Relaxed point defects in CrNb2Mo (Immm)

Each is one defect in a periodic cell, named by the atoms that it adds and removes. Nearby atoms may have rearranged, and its site needn't be the most stable one. Unless it was free, the lattice is the bulk crystal's, which may come from another functional.

One interstitial H atom (Cr10HMo10Nb20, net moment 0.2 μB), relaxed in r2SCAN with the lattice free:
41
Lattice="0 -9.1476 -0.0154 7.951 -2.2943 -4.3647 7.951 2.2943 4.3647" pbc="T T T"
Nb 4.763 -9.158 -2.191
Nb 7.943 -9.158 -2.191
Nb 11.128 -9.16 -2.196
Nb 6.353 -6.876 -2.234
Nb 9.542 -6.877 -2.233
Nb 4.763 -4.583 -2.183
Nb 7.943 -4.583 -2.183
Nb 11.115 -4.585 -2.191
Nb 6.353 -2.298 -2.219
Nb 9.53 -2.301 -2.225
Cr 3.166 -9.156 -0.036
Cr 6.353 -9.154 -0.036
Cr 9.54 -9.156 -0.036
Cr 12.719 -9.151 -0.036
Mo 1.584 -6.871 -0.033
Mo 4.765 -6.871 -0.035
Mo 7.941 -6.871 -0.035
Mo 11.122 -6.871 -0.033
Mo 14.304 -6.899 -0.033
Cr 0.101 -4.607 -0.029
Cr 3.19 -4.582 -0.029
Cr 6.353 -4.58 -0.029
Cr 9.516 -4.582 -0.029
Cr 12.605 -4.607 -0.029
H 14.304 -4.157 -0.025
Mo 1.584 -2.298 -0.025
Mo 4.765 -2.292 -0.023
Mo 7.941 -2.292 -0.023
Mo 11.122 -2.298 -0.025
Mo 14.304 -2.241 -0.025
Nb 4.767 -4.579 2.128
Nb 7.939 -4.579 2.128
Nb 11.116 -4.583 2.132
Nb 4.759 -0.004 2.13
Nb 7.947 -0.004 2.13
Nb 11.127 -0.006 2.14
Nb 6.353 -6.864 2.161
Nb 9.529 -6.865 2.168
Nb 6.353 -2.289 2.176
Nb 9.542 -2.291 2.173
Cr 7.938 -6.857 4.328
